Relaxed surfaces of Bi2Ru2O7 (Fd-3m)

Miller indices refer to the conventional cell with roughly a = 10.2 Å. A slab's termination, or an adsorbate's site, needn't be the most stable one. Unless it was free, the lattice is the bulk crystal's, which may come from another functional.

A (110) slab (12 Bi, 42 O and 12 Ru atoms), relaxed in PBEsol:
66
Lattice="7.2468 0 0 0 10.2485 0 0 0 26.015" pbc="T T F"
O 3.969 3.915 7.422
O 6.901 3.915 7.422
Bi 1.812 2.306 7.581
Ru 5.435 2.737 7.781
O 4.025 1.378 8.023
O 6.845 1.378 8.023
O 1.812 0.756 9.212
O 1.812 3.638 9.189
O 5.435 6.399 9.154
Bi 3.643 5.12 9.356
Bi 7.227 5.12 9.356
O 1.812 6.755 9.395
Ru 3.689 0.112 9.457
Ru 7.181 0.112 9.457
O 5.435 3.423 9.515
O 5.435 9.609 9.494
O 0.333 8.932 10.793
O 3.29 8.932 10.793
O 3.947 1.279 10.899
O 6.924 1.279 10.899
Bi 5.435 7.699 10.995
Ru 1.812 7.604 11.121
Ru 5.435 2.522 11.25
Bi 1.812 2.671 11.266
O 3.922 3.842 11.544
O 6.948 3.842 11.544
O 0.339 6.426 11.576
O 3.285 6.426 11.576
O 1.812 1.272 13.008
O 5.435 1.701 13.008
O 1.812 4.326 13.008
Ru 3.651 5.15 13.008
Ru 7.219 5.15 13.008
O 5.435 5.846 13.008
O 1.812 8.5 13.008
O 5.435 8.821 13.008
Bi 0.038 10.08 13.008
Bi 3.585 10.08 13.008
O 0.339 6.426 14.439
O 3.285 6.426 14.439
O 3.922 3.842 14.471
O 6.948 3.842 14.471
Bi 1.812 2.671 14.749
Ru 5.435 2.522 14.765
Ru 1.812 7.604 14.894
Bi 5.435 7.699 15.02
O 3.947 1.279 15.116
O 6.924 1.279 15.116
O 0.333 8.932 15.222
O 3.29 8.932 15.222
O 5.435 3.423 16.5
O 5.435 9.609 16.521
Ru 3.689 0.112 16.558
Ru 7.181 0.112 16.558
O 1.812 6.755 16.62
Bi 3.643 5.12 16.659
Bi 7.227 5.12 16.659
O 1.812 0.756 16.803
O 1.812 3.638 16.826
O 5.435 6.399 16.861
O 4.025 1.378 17.992
O 6.845 1.378 17.992
Ru 5.435 2.737 18.234
Bi 1.812 2.306 18.434
O 3.969 3.915 18.593
O 6.901 3.915 18.593
